Relaxed structures: P63/mmc Ru(10-11) on Fm-3m Au(111)

4 cells of Ru(10-11) on 7 of Au(111), with [11-2-3] along [1-21]; the film is strained by +0.8% and −3.2% in the plane and +1.0% along its normal. The learned potential PET-MAD placed the film on the substrate, for up to three pairs of terminations. DFT then relaxed up to 6 Å on each side of the interface, with the rest of the substrate held and the rest of the film rigid, and the same atoms of each slab alone.

The strained slab of P63/mmc Ru(10-11) alone (Ru48), relaxed in r2SCAN+rVV10:
48
Lattice="0 5.0357 0 -10.1757 -2.5178 0 0 0 24" pbc="T T F"
Ru -4.072 0.079 6.775
Ru -6.616 0.708 6.775
Ru -9.16 1.338 6.775
Ru -1.528 4.485 6.775
Ru -8.448 -1.143 7.05
Ru -0.816 2.004 7.05
Ru -3.36 2.633 7.05
Ru -5.904 3.263 7.05
Ru -10.137 -2.291 8.736
Ru -2.505 0.857 8.736
Ru -5.049 1.486 8.736
Ru -7.593 2.116 8.736
Ru -4.357 -1.009 9.034
Ru -6.901 -0.379 9.034
Ru -9.445 0.25 9.034
Ru -1.813 3.398 9.034
Ru -8.559 -1.492 10.814
Ru -0.927 1.655 10.814
Ru -3.471 2.285 10.814
Ru -6.015 2.914 10.814
Ru -2.791 -0.223 11.139
Ru -5.335 0.407 11.139
Ru -7.879 1.036 11.139
Ru -0.247 4.184 11.139
Ru -7.004 -0.715 12.861
Ru -9.548 -0.085 12.861
Ru -1.917 3.062 12.861
Ru -4.46 3.691 12.861
Ru -1.228 0.56 13.184
Ru -3.772 1.189 13.184
Ru -6.316 1.819 13.184
Ru -8.86 2.448 13.184
Ru -2.896 -0.562 14.958
Ru -5.44 0.068 14.958
Ru -7.984 0.697 14.958
Ru -0.352 3.844 14.958
Ru -7.291 -1.798 15.25
Ru -9.835 -1.168 15.25
Ru -2.203 1.979 15.25
Ru -4.747 2.609 15.25
Ru -1.346 0.183 16.959
Ru -3.89 0.812 16.959
Ru -6.434 1.442 16.959
Ru -8.978 2.071 16.959
Ru -5.731 -1.047 17.224
Ru -8.275 -0.417 17.224
Ru -0.644 2.73 17.224
Ru -3.187 3.359 17.224
